Relaxed structures: amorphous Al67La33 oxynitride with 43% N

A learned potential made each cell by melting and quenching, and DFT then relaxed it at 0 K.

A cell of the glass, with its volume free (Al29La14N23O30), relaxed in r2SCAN+rVV10:
96
Lattice="10.9365 0 0 0 10.9365 0 0 0 10.9365" pbc="T T T"
Al 7.579 0.589 0.162
Al 6.841 6.004 0.379
N 7.629 7.894 0.443
La 4.189 9.612 0.431
Al 10.091 5.218 0.602
N 10.83 6.846 1.103
O 9.016 1.041 1.182
O 10.484 3.663 1.267
O 6.657 10.539 1.297
O 3.433 3.525 1.36
Al 9.119 7.342 1.441
O 8.47 5.663 1.526
N 6.038 2.464 1.588
O 5.716 5.369 1.661
O 1.913 8.849 1.921
O 2.553 6.003 2.045
Al 7.273 9.017 1.952
Al 1.304 7.205 2.247
Al 4.927 3.845 2.302
Al 5.734 0.77 2.528
O 9.102 8.792 2.466
N 4.259 10.606 2.537
La 8.47 3.02 2.614
La 1.329 3.847 2.651
O 1.402 1.644 2.773
La 10.702 10.796 3.038
Al 2.899 9.648 3.227
N 6.767 8.437 3.597
O 10.267 4.469 3.927
O 0.921 6.951 3.936
N 4.555 4.411 4.048
La 6.69 5.879 4.042
N 6.697 0.937 4.107
O 9.472 1.622 4.123
O 3.671 8.392 4.225
Al 8.532 8.522 4.224
Al 2.189 1.2 4.268
N 1.705 10.396 4.413
Al 10.587 6.027 4.717
O 3.822 1.63 4.813
Al 5.356 8.812 4.78
La 3.14 6.276 4.932
O 9.051 6.946 4.87
Al 8.247 0.602 5.044
N 9.225 9.957 4.994
O 7.688 4.026 5.092
Al 5.404 0.843 5.388
O 1.269 2.184 5.441
Al 4.297 3.244 5.415
O 5.504 7.139 5.548
La 9.995 3.097 5.95
N 5.053 10.107 6.151
N 0.416 5.51 6.307
La 2.548 9.701 6.446
N 5.544 2.455 6.665
Al 6.935 3.74 6.666
N 3.147 3.831 6.802
N 8.531 1.034 6.865
Al 2.042 2.237 7.028
O 3.232 7.447 7.14
La 9.628 9.785 7.246
Al 1.64 4.742 7.392
O 5.824 4.998 7.376
O 8.348 4.023 7.728
N 2.403 0.699 7.886
O 0.774 3.239 7.863
Al 4.654 3.775 7.947
La 9.791 6.375 7.881
La 5.593 7.407 7.899
N 0.486 8.249 8.134
O 8.066 8.074 8.298
La 5.079 0.572 8.46
Al 2.067 7.333 8.45
Al 8.363 1.228 8.653
O 2.028 5.616 8.861
N 9.692 2.214 9.526
Al 8.657 3.791 9.459
O 5.898 9.455 9.455
Al 0.241 3.315 9.582
Al 1.986 0.819 9.702
N 6.923 1.665 9.747
N 10.131 4.909 9.745
N 4.564 3.484 9.753
Al 7.591 8.965 9.8
N 8.684 10.512 9.823
O 2.751 7.99 9.977
O 5.559 6.516 10.127
O 1.739 2.636 10.25
N 3.684 0.704 10.459
O 7.346 4.375 10.511
La 0.522 8.76 10.514
Al 10.029 0.784 10.632
N 0.684 0.022 10.683
Al 6.139 3.029 10.675
Al 3.443 2.49 10.856
La 3.567 5.685 10.868

A cell of the glass, with its volume free (Al31La15N24O33), relaxed in r2SCAN+rVV10:
103
Lattice="11.1712 0 0 0 11.1712 0 0 0 11.1712" pbc="T T T"
Al 3.221 2.346 0.1
N 7.371 8.084 0.158
O 6.779 2.771 0.295
N 1.499 3.088 0.391
N 4.063 4.097 0.426
Al 6.021 1.14 0.459
O 10.787 1.204 0.52
Al 3.514 10.777 0.546
O 10.293 6.813 0.681
O 9.779 3.862 0.753
Al 6.029 6.98 0.823
Al 2.311 4.744 0.871
N 7.249 11.092 1.039
Al 8.928 7.973 1.092
N 4.316 1.162 1.222
Al 11.112 2.805 1.241
N 6.973 5.407 1.203
O 10.067 9.443 1.233
Al 5.787 3.997 1.266
N 2.253 9.76 1.364
Al 8.6 4.745 1.782
O 5.205 7.972 2.053
Al 0.019 6.333 2.199
La 8.888 0.946 2.544
N 1.647 5.447 2.457
La 3.006 7.806 2.755
Al 4.726 1.605 2.992
O 10.969 2.447 2.951
N 5.548 3.261 3.027
N 8.637 8.053 2.983
Al 10.203 9.031 3.048
La 1.424 0.103 3.145
N 9.847 5.455 3.143
O 0.397 7.856 3.147
O 8.399 3.379 3.152
La 6.595 9.309 3.161
Al 10.102 3.738 3.801
La 3.194 4.073 3.831
O 5.587 0.325 3.944
N 10.315 10.617 3.933
N 3.13 1.486 4.039
O 4.177 6.179 3.989
Al 6.933 3.827 4.099
Al 8.705 6.617 4.153
O 7.171 5.612 4.295
O 3.157 9.727 4.325
Al 3.977 0.047 4.82
O 8.539 1.365 4.909
Al 5.66 6.319 4.928
O 5.997 8.05 4.996
La 0.597 6.135 5.295
O 10.743 3.86 5.415
Al 9.584 0.069 5.528
N 9.528 6.995 5.787
O 6.971 3.45 5.867
N 2.318 4.469 5.917
La 6.694 0.973 6.296
La 4.318 8.559 6.447
O 4.682 10.855 6.381
N 8.394 10.117 6.509
N 5.132 5.66 6.581
O 2.432 7.144 6.579
Al 9.633 8.72 6.6
O 10.645 0.908 6.703
Al 3.311 5.583 6.927
O 4.808 2.359 7.003
La 1.5 2.666 6.97
La 9.183 3.229 7.086
Al 5.644 3.931 7.065
N 0.173 9.153 7.167
O 2.043 0.441 7.362
Al 9.637 6.495 7.604
Al 0.468 10.879 7.622
Al 1.311 7.858 7.843
Al 7.506 9.305 7.995
N 0.215 6.369 8.101
O 8.667 7.924 8.099
N 5.785 8.68 8.307
La 4.014 0.589 8.518
N 7.941 2.007 8.458
O 8.881 5.159 8.454
O 3.184 5.326 8.715
N 5.872 4.163 8.927
O 0.102 2.7 9.07
La 6.761 6.411 9.084
N 2.675 8.344 9.146
O 3.291 2.673 9.44
O 0.165 11.139 9.401
O 7.735 10.198 9.486
Al 6.678 2.695 9.583
Al 4.206 4.179 9.665
Al 4.538 8.579 9.671
La 9.091 0.722 9.92
O 5.764 1.189 9.879
Al 3.048 6.661 9.902
La 10.981 5.012 9.992
Al 0.852 1.527 10.284
N 4.764 6.937 10.542
O 2.437 0.629 10.624
O 4.857 9.967 10.762
La 0.738 9.23 10.913
O 1.793 6.073 10.956
Al 6.83 9.776 10.953

A cell of the glass, with its volume free (Al29La15N24O30), relaxed in r2SCAN+rVV10:
98
Lattice="11.0493 0 0 0 11.0493 0 0 0 11.0493" pbc="T T T"
La 7.473 9.914 0.391
Al 4.983 0.703 0.45
La 2.354 2.258 0.525
N 3.375 10.982 0.741
O 5.421 9.062 1.106
La 5.871 3.637 1.233
O 9.814 2.347 1.391
N 9.828 7.857 1.394
Al 10.154 9.643 1.466
O 7.547 5.915 1.553
Al 8.032 1.655 1.742
La 5.306 6.934 1.654
N 0.725 10.523 1.652
N 6.285 0.759 1.77
O 0.738 4.925 1.758
Al 2.524 10.392 2.197
Al 10.713 0.939 2.333
Al 10.792 3.55 2.287
N 9.054 10.989 2.272
N 1.034 2.294 2.537
Al 8.521 7.086 2.469
O 3.796 3.208 2.633
N 7.533 2.988 2.987
O 7.268 8.291 3.098
O 2.744 8.896 3.133
La 5.678 10.359 3.385
O 2.961 0.502 3.608
La 2.15 4.767 3.56
N 4.105 6.239 3.605
O 10.191 3.968 3.869
Al 1.413 1.339 4.004
Al 8.426 4.311 3.964
O 8.672 6.099 3.96
Al 3.93 2.213 4.093
Al 9.138 10.791 4.204
N 10.893 0.49 4.32
Al 3.351 7.758 4.355
Al 7.121 1.999 4.543
O 5.366 1.451 4.731
La 0.709 9.296 4.836
O 9.576 9.149 4.926
N 7.636 0.28 5.05
Al 4.849 5.381 5.041
O 1.748 7.016 4.98
O 2.224 2.422 5.071
O 4.208 3.732 5.29
La 7.693 7.703 5.426
O 7.991 3.329 5.497
O 6.458 5.7 5.528
N 4.117 8.818 5.735
La 10.428 3.137 6.168
Al 2.877 3.297 6.429
O 3.896 6.03 6.363
Al 2.129 6.305 6.598
N 1.569 4.592 6.853
La 5.961 0.156 7.099
Al 2.922 9.532 7.062
Al 4.321 7.521 7.163
N 1.164 10.144 7.407
La 7.031 4.41 7.472
O 7.436 9.272 7.587
O 8.185 6.647 7.698
N 2.491 7.732 7.747
O 10.853 1.56 7.804
N 9.448 4.211 7.899
N 2.721 2.311 8.025
La 9.517 10.503 8
N 5.904 2.346 8.148
O 3.982 10.402 8.11
Al 1.426 0.904 8.204
Al 2.024 4.034 8.58
Al 9.589 5.914 8.614
N 5.368 7.319 8.581
Al 7.128 7.807 8.603
Al 1.054 8.484 8.577
O 8.201 1.011 8.764
O 3.745 4.543 8.911
Al 4.348 2.778 8.983
N 10.722 7.353 9.056
Al 6.751 1.633 9.64
Al 4.698 5.904 9.709
La 9.83 2.86 9.809
O 1.118 0.853 9.97
O 1.087 4.06 10.029
O 5.955 0.032 10.078
O 1.619 8.984 10.204
La 3.999 9.1 10.175
O 9.291 5.336 10.325
N 7.832 7.779 10.285
N 6.201 5.093 10.352
Al 9.659 8.052 10.504
N 10.001 9.923 10.55
N 4.599 2.349 10.749
Al 7.714 5.967 10.829
Al 0.766 10.409 10.81
O 7.667 2.275 11.037
La 1.257 6.341 11.036
N 3.577 6.678 11.013

A cell of the glass, with its volume free (Al31La15N24O33), relaxed in r2SCAN+rVV10:
103
Lattice="11.2339 0 0 0 11.2339 0 0 0 11.2339" pbc="T T T"
N 7.069 6.96 0.091
Al 11.087 6.92 0.322
N 11.046 10.892 0.284
N 6.329 1.044 0.423
Al 0.421 4.572 0.438
N 9.992 5.409 0.438
O 2.622 9.32 0.746
N 9.281 2.23 0.78
Al 5.797 2.84 0.833
N 4.003 3.224 0.75
La 3.032 6.995 1.063
La 8.142 9.405 1.285
Al 7.847 1.354 1.437
La 4.42 10.977 1.565
O 0.677 7.307 1.784
Al 6.314 7.263 1.821
O 1.393 4.501 1.914
La 8.248 4.787 1.853
O 5.443 5.696 2.038
N 5.575 8.906 1.985
Al 2.834 3.472 2.123
O 6.962 2.661 2.344
O 2.144 1.906 2.536
La 11.032 1.929 2.541
La 0.825 9.459 2.462
O 8.397 0.108 2.551
O 7.826 7.154 2.703
O 9.72 9.02 3.134
N 2.578 8.017 3.534
O 3.348 4.457 3.634
Al 5.084 4.936 3.657
N 4.087 0.175 3.874
Al 8.998 7.6 3.902
Al 2.402 1.008 4.043
La 1.289 6.04 3.979
N 0.712 0.166 4.146
Al 7.092 2.834 4.103
O 10.702 3.51 4.118
O 10.095 6.264 4.08
O 5.355 3.151 4.283
La 4.4 8.805 4.389
N 7.791 4.447 4.472
O 5.144 6.328 4.707
Al 9.592 4.726 4.752
La 9.08 10.628 4.804
O 7.762 1.465 4.955
Al 4.632 1.588 4.971
O 8.266 8.323 5.346
N 2.856 2.125 5.48
Al 3.214 3.95 5.592
Al 0.988 10.564 5.756
O 10.977 9.355 5.979
N 1.719 4.883 6.073
O 2.584 9.883 6.214
La 0.406 3.037 6.357
Al 7.777 4.54 6.42
Al 5.218 6.088 6.437
N 9.621 4.588 6.545
N 5.418 1.365 6.617
Al 7.323 1.445 6.694
O 6.996 6.169 6.847
N 4.496 4.467 6.896
Al 8.126 7.58 6.941
O 0.591 0.53 7.012
O 4.266 7.482 7.088
N 8.574 0.166 7.316
Al 2.875 8.57 7.369
N 7.278 3.147 7.477
O 9.842 7.259 7.495
Al 11.072 8.502 7.504
Al 5.459 3.053 7.591
La 3.416 0.712 7.655
O 1.396 7.757 7.83
Al 10.329 0.324 7.988
Al 10.062 5.526 7.997
O 7.434 8.671 8.104
La 2.537 5.4 8.491
Al 7.702 10.364 8.586
O 0.111 4.501 8.705
O 3.463 9.479 8.728
O 10.793 9.878 8.678
N 2.377 2.871 8.917
O 6.041 10.784 8.997
N 10.517 1.704 9.159
O 5.101 2.379 9.247
O 8.729 5.595 9.162
Al 0.645 2.927 9.408
La 5.417 8.273 9.398
La 8.361 3.291 9.663
Al 5.483 0.782 10.07
La 1.88 10.429 10.203
O 8.476 10.4 10.184
Al 3.51 2.47 10.333
N 4.339 6.363 10.267
Al 10.104 9.764 10.342
N 3.657 0.595 10.462
Al 8.757 6.593 10.619
O 1.266 5.977 10.825
N 9.891 8.064 10.862
Al 10.466 1.334 10.959
Al 5.79 5.572 11.05
O 0.537 2.855 11.199
N 6.805 4.091 11.205

A cell of the glass, with its volume free (Al29La14N23O30), relaxed in r2SCAN+rVV10:
96
Lattice="11.0444 0 0 0 11.0444 0 0 0 11.0444" pbc="T T T"
Al 10.904 2.249 0.131
Al 7.604 3.189 0.088
La 8.308 10.774 0.17
O 10.578 0.494 0.335
O 6.301 9.577 0.354
O 3.895 7.09 0.455
La 7.052 7.054 0.668
N 4.406 2.4 0.772
N 10.663 5.605 1.139
N 7.366 1.665 1.151
Al 1.313 4.537 1.204
N 7.532 4.694 1.179
Al 10.517 7.641 1.171
La 2.529 0.962 1.341
O 3.774 9.709 1.385
N 0.844 2.729 1.638
Al 9.336 4.276 1.695
N 1.172 7.972 1.905
Al 5.481 9.686 1.936
Al 5.701 1.933 1.964
O 5.161 5.618 2.146
Al 3.647 6.521 2.169
O 9.071 7.799 2.188
N 2.364 5.277 2.503
Al 2.515 9.045 2.46
O 5.359 0.306 2.65
Al 6.558 4.748 2.73
N 6.366 8.335 2.86
Al 7.976 1.972 2.973
N 9.389 3.15 3.161
O 2.023 10.522 3.275
Al 0.057 2.466 3.428
N 6.371 3.02 3.416
O 3.551 7.849 3.404
Al 7.931 7.609 3.561
O 7.561 5.836 3.724
La 0.63 6.723 3.778
Al 2.556 4.306 4.008
N 7.825 0.487 4.063
Al 6.05 0.081 4.303
O 10.8 0.772 4.305
Al 5.208 8.047 4.253
N 1.158 3.301 4.577
O 4.051 3.894 4.739
Al 0.995 10.572 4.714
O 5.148 9.722 4.846
Al 5.431 2.912 5.038
O 0.275 8.912 4.989
Al 9.218 0.652 5.189
O 8.553 7.921 5.164
O 2.127 5.663 5.332
O 5.273 1.21 5.425
La 8.359 4.208 5.378
N 5.185 7.182 5.875
Al 1.071 4.353 6.034
Al 9.899 8.654 6.038
O 10.559 5.12 6.201
O 1.955 10.824 6.181
O 9.068 2.063 6.254
O 9.288 10.338 6.414
La 3.608 9.086 6.526
N 6.092 3.603 6.623
La 4.15 5.286 6.712
La 6.968 7.655 7.396
La 6.249 1.046 7.533
O 1.939 3.957 7.542
N 9.927 7.702 7.602
Al 9.906 5.892 7.667
N 8.391 4.857 7.771
O 5.572 9.525 7.841
La 2.02 1.034 8.174
Al 6.692 4.349 8.235
Al 9.282 10.572 8.165
La 9.576 2.769 8.411
O 3.028 8.208 8.633
O 5.613 5.734 8.694
O 10.933 10.796 8.669
O 8.324 0.85 8.869
N 4.391 0.887 9.014
O 10.935 5.238 9.055
O 8.361 9.377 9.089
Al 1.332 4.095 9.213
Al 9.53 8.062 9.372
N 0.721 2.422 9.542
N 6.451 3.112 9.646
La 4.351 9.636 9.942
Al 5.128 1.974 10.216
N 8.668 6.689 10.172
La 1.812 7.266 10.338
Al 0.344 10.332 10.328
O 2.073 10.644 10.383
Al 9.776 5.296 10.491
N 2.233 4.857 10.581
N 10.714 8.655 10.653
N 9.447 3.427 10.902
La 4.532 4.834 10.893

A cell of the glass, with its volume free (Al31La15N24O33), relaxed in r2SCAN+rVV10:
103
Lattice="11.1446 0 0 0 11.1446 0 0 0 11.1446" pbc="T T T"
N 10.961 4.634 0.319
O 6.21 2.626 0.432
O 2.605 0.935 0.504
Al 7.053 6.938 0.475
La 4.03 8.708 0.514
Al 0.088 9.358 0.796
N 0.22 7.567 1.229
O 7.917 0.815 1.42
O 8.519 3.781 1.421
N 5.727 6.075 1.396
La 4.887 0.917 1.629
O 1.737 9.693 1.585
O 7.994 7.752 1.725
Al 7.387 2.472 1.765
O 1.987 3.496 1.943
O 5.686 9.87 1.884
N 9.921 9.773 2.037
Al 9.721 7.876 2.196
O 3.159 7.395 2.32
Al 9.137 0.17 2.534
La 1.425 0.895 2.549
Al 1.558 8.13 2.531
La 10.742 4.128 2.708
O 10.288 1.544 2.816
Al 4.515 6.318 2.752
La 7.726 5.498 3.073
N 6.316 2.387 3.317
O 3.438 0.836 3.41
N 9.759 6.475 3.395
Al 2.392 4.236 3.53
N 4.071 4.789 3.622
La 6.735 9.304 3.895
O 1.296 5.549 4.078
O 5.282 7.27 4.1
N 8.366 0.271 4.241
Al 5.2 3.535 4.233
O 1.45 2.93 4.258
N 1.041 8.332 4.284
N 9.04 3.588 4.366
Al 9.484 1.814 4.452
Al 0.024 6.758 4.519
Al 6.805 1.178 4.765
Al 3.808 0.853 5.143
O 6.443 4.701 5.12
N 5.48 11.067 5.188
O 4.3 2.601 5.464
Al 6.034 6.448 5.486
O 10.722 1.423 5.595
N 7.57 7.495 5.639
La 0.002 10.188 5.613
Al 1.194 2.123 5.729
Al 7.871 3.719 5.714
La 2.824 7.351 5.668
N 2.116 0.494 5.969
O 7.275 2.162 6.249
N 10.707 6.594 6.312
Al 8.866 6.433 6.446
O 4.764 6.286 6.66
O 8.571 4.723 6.974
Al 5.461 10.564 6.972
O 4.12 9.328 7.061
O 1.478 8.69 7.295
Al 8.162 8.694 7.289
N 1.553 2.836 7.441
La 3.953 3.895 7.405
N 9.92 9.275 7.487
La 0.003 4.599 7.71
O 2.265 5.754 7.722
Al 11.082 7.832 7.652
Al 1.618 0.977 7.756
O 5.043 0.939 7.877
N 6.798 9.706 7.862
N 8.315 6.976 8.165
O 11.068 0.597 8.326
Al 2.804 9.45 8.257
La 5.558 7.739 8.411
La 7.061 1.992 8.66
N 6.207 4.327 8.733
Al 7.871 5.132 8.729
N 2.572 0.016 8.998
Al 10.072 10.234 9.097
Al 2.12 6.775 9.174
N 9.217 3.375 9.338
N 0.085 6.884 9.306
Al 4.138 0.913 9.412
Al 10.131 1.739 9.473
N 3.291 8.146 9.455
O 8.899 0.442 9.597
O 3.88 2.69 9.65
Al 9.313 7.229 9.694
O 9.222 8.915 10.182
Al 1.458 0.286 10.44
O 0.306 10.1 10.374
O 5.211 0.038 10.512
N 8.253 5.888 10.581
O 6.187 8.127 10.644
O 0.282 1.642 10.677
O 2.243 5.789 10.651
La 5.2 4.445 10.845
La 1.806 3.399 10.893
Al 9.245 4.334 10.987
La 7.415 10.151 11.018
Al 0.517 6.26 11.131
